Relaxed surfaces of CoNiPt (P2/m)

Miller indices refer to the conventional cell with roughly a = 4.5 Å, b = 2.6 Å, c = 6.4 Å, beta = 90.5°. A slab's termination, or an adsorbate's site, needn't be the most stable one. Unless it was free, the lattice is the bulk crystal's, which may come from another functional.

A (001) slab (4 Co, 4 Ni and 4 Pt atoms, net moment 12 μB), relaxed in RPBE:
12
Lattice="2.6852 0 0 0 4.4973 0 0 0 24.925" pbc="T T F"
Pt 1.343 0.739 7.125
Ni 0 2.986 7.201
Co 0 0.005 9.233
Co 1.343 2.26 9.223
Ni 0 1.532 11.288
Pt 1.343 3.76 11.348
Pt 1.343 0.969 13.577
Ni 0 3.197 13.637
Co 0 0.226 15.692
Co 1.343 2.469 15.702
Ni 0 1.743 17.724
Pt 1.343 3.99 17.8

A (001) slab with O added as an adsorbate (16 Co, 16 Ni, 1 O and 16 Pt atoms, net moment 47.9 μB), relaxed in RPBE with the first 24 atoms held:
49
Lattice="5.3703 4.4973 0 -5.3703 4.4973 0 0 0 24.925" pbc="T T F"
Pt -4.028 5.236 5.875
Pt -1.343 5.236 5.875
Pt 1.343 5.236 5.875
Pt 4.028 5.236 5.875
Ni -2.685 2.986 5.951
Ni 0 2.986 5.951
Ni 2.685 2.986 5.951
Ni 0 7.483 5.951
Co 0 0.005 7.983
Co -1.343 2.26 7.973
Co 1.343 2.26 7.973
Co -2.685 4.503 7.983
Co 0 4.503 7.983
Co 2.685 4.503 7.983
Co -1.343 6.758 7.973
Co 1.343 6.758 7.973
Ni 0 1.532 10.038
Ni -2.685 6.029 10.038
Ni 0 6.029 10.038
Ni 2.685 6.029 10.038
Pt -4.028 3.76 10.098
Pt -1.343 3.76 10.098
Pt 1.343 3.76 10.098
Pt 4.028 3.76 10.098
Pt -4.028 5.463 12.328
Pt -1.341 5.464 12.331
Pt 1.343 5.468 12.32
Pt 4.027 5.464 12.331
Ni -2.685 3.198 12.398
Ni -0.003 3.197 12.389
Ni 2.689 3.197 12.389
Ni 0 7.696 12.398
Co 1.343 2.48 14.423
Co 0.025 4.708 14.445
Co 2.661 4.708 14.445
Co 1.342 6.955 14.444
Co -0.001 0.255 14.456
Co -1.302 2.45 14.467
Co -2.684 4.752 14.456
Co -1.382 6.947 14.467
Pt -4.027 3.929 16.533
Pt -1.361 3.98 16.532
Pt 4.047 3.98 16.532
Ni -0.002 6.227 16.455
Ni 2.687 6.227 16.454
Ni -0.018 1.709 16.582
Pt 1.343 4.052 16.615
Ni -2.667 6.206 16.582
O 1.343 2.31 17.743

A (001) slab with O added as an adsorbate (16 Co, 16 Ni, 1 O and 16 Pt atoms, net moment 47.7 μB), relaxed in RPBE with the first 24 atoms held:
49
Lattice="5.3703 4.4973 0 -5.3703 4.4973 0 0 0 24.925" pbc="T T F"
Pt -4.028 5.236 5.875
Pt -1.343 5.236 5.875
Pt 1.343 5.236 5.875
Pt 4.028 5.236 5.875
Ni -2.685 2.986 5.951
Ni 0 2.986 5.951
Ni 2.685 2.986 5.951
Ni 0 7.483 5.951
Co 0 0.005 7.983
Co -1.343 2.26 7.973
Co 1.343 2.26 7.973
Co -2.685 4.503 7.983
Co 0 4.503 7.983
Co 2.685 4.503 7.983
Co -1.343 6.758 7.973
Co 1.343 6.758 7.973
Ni 0 1.532 10.038
Ni -2.685 6.029 10.038
Ni 0 6.029 10.038
Ni 2.685 6.029 10.038
Pt -4.028 3.76 10.098
Pt -1.343 3.76 10.098
Pt 1.343 3.76 10.098
Pt 4.028 3.76 10.098
Pt -4.028 5.471 12.335
Pt -1.345 5.473 12.326
Pt 1.343 5.473 12.321
Pt 4.03 5.473 12.326
Ni -2.687 3.206 12.399
Ni 0.003 3.204 12.393
Ni 2.683 3.204 12.393
Ni 0.002 7.703 12.399
Co -0.007 4.735 14.432
Co 2.692 4.735 14.432
Co 0.004 0.23 14.454
Co -1.316 2.463 14.46
Co 1.343 2.472 14.456
Co -2.689 4.728 14.454
Co -1.369 6.96 14.46
Co 1.343 6.978 14.456
Pt -1.318 3.989 16.539
Pt 4.003 3.989 16.539
Pt 1.343 4.052 16.531
Ni -0.01 6.25 16.45
Ni 2.695 6.25 16.45
Ni -0.001 1.762 16.591
Pt -4.028 3.926 16.604
Ni -2.684 6.259 16.591
O 1.343 1.16 17.766
